Hf5Mo4 (P-3m1)

This crystal was derived from Nb5Mo4 (P-3m1; itself a constructed crystal) by replacing Nb by Hf.

Our DFT code relaxed the cell in r2SCAN, with our DFT code's soft PAW datasets, plane waves to 500 eV, Gaussian smearing of 0.1 eV. A copy was also relaxed with the hybrid HSE06 (our DFT code), PBEsol (our DFT code) and the machine-learned potential PET-OMat-S.

Computing times, on virtual CPUs of a shared AMD EPYC server
Method | k-points | One run
r2SCAN (our DFT code) | 8×8×4 | 76 s on 1 CPU
PBEsol (our DFT code) | 8×8×4 | 43 s on 1 CPU
TM (VASP) | 8×8×4 | not given
r2SCAN+SOC (our DFT code) | 8×8×4 | 2.1 min on 2 CPUs
HSE06 (our DFT code) | 8×8×4 | 96 s on 8 CPUs
HISS (our DFT code) | 8×8×4 | 1.9 min on 8 CPUs
PET-OMat-S | n/a | under 1 s on 1 CPU
One run is the wall time to compute the 9-atom cell from scratch, at fixed geometry with those k-points, plus any analysis of its bands, orbitals and charges, which differs between methods.

HSE06 tends to make a metal's bands too wide and its moments too large, so a GGA is often nearer to measurement. The density of states is a broadened average over interpolated bands, and can be 20% or more from the value at the Fermi level itself.

The crystal is trigonal, P-3m1 (No. 164), with a = 4.796 Å, c = 8.508 Å. Its sites are Hf 1a (0, 0, 0), 2d (1/3, 2/3, 0.214), 2d (2/3, 1/3, 0.416); Mo 2c (0, 0, 0.353), 2d (2/3, 1/3, 0.099).

Formation energy (eV/atom): r2SCAN gives −0.019, HSE06 gives 0.025, PBEsol gives −0.027, PET-OMat-S gives −0.029
Volume per atom (Å³): r2SCAN gives 18.83, HSE06 gives 18.94, PBEsol gives 18.26, PET-OMat-S gives 18.95
Bulk modulus (GPa): r2SCAN gives 148, PBEsol gives 154, PET-OMat-S gives 137
Density of states at E_F (states/eV per atom): r2SCAN gives 1.02, HSE06 gives 0.76, PBEsol gives 1.16
Shear modulus (GPa): r2SCAN gives 53, PBEsol gives 53, PET-OMat-S gives 36
Debye temperature from elasticity (K): r2SCAN gives 259, PBEsol gives 259, PET-OMat-S gives 214
Highest phonon at Γ (cm⁻¹): PBEsol gives 211, PET-OMat-S gives 207

It has no band gap in r2SCAN, and the states at the Fermi level are mainly Mo d and Hf d. It has none in HSE06 or HISS either.

At 0 K, PBEsol finds no imaginary vibration at the zone centre.